Computed properties of Na4BaAs2 (R-3m)

Na4BaAs2 was derived from Li4BaAs2 (R-3m; itself a constructed crystal) by replacing Li by Na.

Method
We optimised the atoms and lattice with plane-wave r2SCAN in VASP, keeping the symmetry. We then ran RPA@r2SCAN (VASP) on the result. For comparison we relaxed it with PBEsol (Quantum ESPRESSO) and the machine-learned potential SevenNet-l3i5.

Computing times, on virtual CPUs of a shared Intel Xeon server
Method | k-points | One run
r2SCAN (VASP) | 9×9×9 | not given
r2SCAN (GPAW) | 9×9×9 | 8.8 min on 8 CPUs
PBEsol (Quantum ESPRESSO) | 9×9×9 | not given
r2SCAN+rVV10 (VASP) | 9×9×9 | not given
TPSSh (VASP) | 5×5×5 | not given
HSE06 (VASP) | 5×5×5 | not given
RPA@r2SCAN (VASP) | n/a | not given
SevenNet-l3i5 | n/a | under 1 s on 1 CPU
One run is the wall time to compute the 7-atom cell from scratch, at fixed geometry with those k-points, plus any analysis of its bands, orbitals and charges, which differs between methods. The RPA's time for a cell covers about twenty starts of its program, on the primitive cell and several k-meshes, which count as one run.

The RPA's numerical error is about 5 meV per atom in a crystal with a clear gap and 15 in one without, or at times three times that, so it doesn't resolve smaller differences.

Structure
The crystal is trigonal (R-3m). Its primitive cell in POSCAR format:
Na4BaAs2
1.0
-2.4969 4.3248 0
2.4969 4.3248 0
-2.4969 -1.4416 -8.7348
Na As Ba
4 2 1
Direct
0.1385 0.7229 0.5844
0.8615 0.2771 0.4156
0.4193 0.1615 0.7422
0.5807 0.8385 0.2578
0.2531 0.4939 0.2408
0.7469 0.5061 0.7592
0 0 0

Stability
At 0 K, SevenNet-l3i5 finds a vibration that is very soft or unstable.

Properties
Property | Method and value
Band gap (eV) | r2SCAN gives 1.14, PBEsol gives 0.57
Formation energy (eV/atom) | r2SCAN gives −0.766, PBEsol gives −0.583, RPA@r2SCAN gives −0.763, SevenNet-l3i5 gives −0.611
Volume per atom (Å³) | r2SCAN gives 26.95, PBEsol gives 26.56, SevenNet-l3i5 gives 27.71
Bulk modulus (GPa) | SevenNet-l3i5 gives 26
Harmonic-mean electron mass (m_e) | r2SCAN gives 0.134, PBEsol gives 0.081
Harmonic-mean hole mass (m_e) | r2SCAN gives 0.70, PBEsol gives 0.61

In r2SCAN the gap is nearly direct; the valence edge is mainly As p; the conduction edge is mainly As s and Na s.